Relaxed structures: R-3m NaScO2(0001) on P63/mmc WS2(0001)

2 cells of NaScO2(0001) on 2 of WS2(0001), with [11-20] along [11-20]; the film is strained by +0.4% and +0.4% in the plane and −0.1% along its normal. The learned potential PET-MAD placed the film on the substrate, for up to three pairs of terminations. DFT then relaxed up to 6 Å on each side of the interface, with the rest of the substrate held and the rest of the film rigid, and the same atoms of each slab alone.

The interface (8 Na, 16 O, 16 S, 8 Sc and 8 W atoms), relaxed in r2SCAN+rVV10:
56
Lattice="3.1674 0 0 0 5.4861 0 0 0 60.48" pbc="T T F"
S 1.585 0.913 7.794
S 0.001 3.656 7.794
W 3.167 1.827 9.355
W 1.583 4.57 9.355
S 1.584 0.914 10.918
S 0 3.657 10.918
S 0 1.829 13.971
S 1.584 4.572 13.971
W 1.584 0.914 15.532
W 0 3.657 15.532
S 0 1.829 17.094
S 1.584 4.572 17.094
S 1.584 0.914 20.18
S 0 3.657 20.18
W 0 1.829 21.742
W 1.584 4.572 21.742
S 1.584 0.914 23.304
S 0 3.657 23.304
S 1.582 2.734 26.376
S 3.166 5.474 26.371
W 3.166 1.811 27.933
W 1.582 4.567 27.938
S 1.582 2.738 29.494
S 3.166 5.468 29.509
Na 0.005 1.832 31.842
O 1.589 0.899 33.131
O 0.006 3.553 33.226
Sc 0.006 5.392 34.18
Sc 1.589 2.693 34.313
O 1.59 4.532 35.338
O 0.006 1.742 35.372
Na 1.59 0.837 36.914
Na 0.007 3.606 36.934
O 1.59 2.679 38.503
O 0.007 5.422 38.503
Sc 0.007 1.765 39.609
Sc 1.59 4.508 39.609
O 1.59 0.85 40.714
O 0.007 3.594 40.714
Na 1.59 2.68 42.283
Na 0.007 5.423 42.283
O 0.007 1.765 43.851
O 1.59 4.508 43.851
Sc 1.59 0.851 44.958
Sc 0.007 3.594 44.958
O 1.59 2.679 46.063
O 0.007 5.422 46.063
Na 0.007 1.774 47.649
Na 1.59 4.498 47.629
O 1.589 0.87 49.174
O 0.006 3.568 49.199
Sc 0.005 5.405 50.232
Sc 1.588 2.706 50.357
O 1.59 4.543 51.316
O 0.006 1.714 51.416
Na 1.592 0.784 52.711

The strained slab of R-3m NaScO2(0001) alone (8 Na, 16 O and 8 Sc atoms), relaxed in r2SCAN+rVV10:
32
Lattice="3.1674 0 0 0 5.4861 0 0 0 34.56" pbc="T T F"
Na 0.012 1.829 6.861
O 1.596 0.898 8.107
O 0.012 3.551 8.215
Sc 0.012 5.387 9.18
Sc 1.596 2.692 9.314
O 1.596 4.531 10.331
O 0.012 1.736 10.364
Na 1.595 0.834 11.914
Na 0.012 3.601 11.936
O 1.596 2.675 13.502
O 0.012 5.418 13.502
Sc 0.012 1.761 14.608
Sc 1.596 4.504 14.608
O 1.596 0.847 15.713
O 0.012 3.59 15.713
Na 1.596 2.676 17.282
Na 0.012 5.419 17.282
O 0.012 1.761 18.85
O 1.596 4.504 18.85
Sc 1.596 0.847 19.956
Sc 0.012 3.59 19.956
O 1.596 2.675 21.061
O 0.012 5.418 21.061
Na 0.012 1.77 22.647
Na 1.595 4.495 22.628
O 1.594 0.866 24.172
O 0.011 3.564 24.198
Sc 0.01 5.401 25.231
Sc 1.593 2.702 25.356
O 1.595 4.54 26.315
O 0.012 1.71 26.414
Na 1.597 0.78 27.71
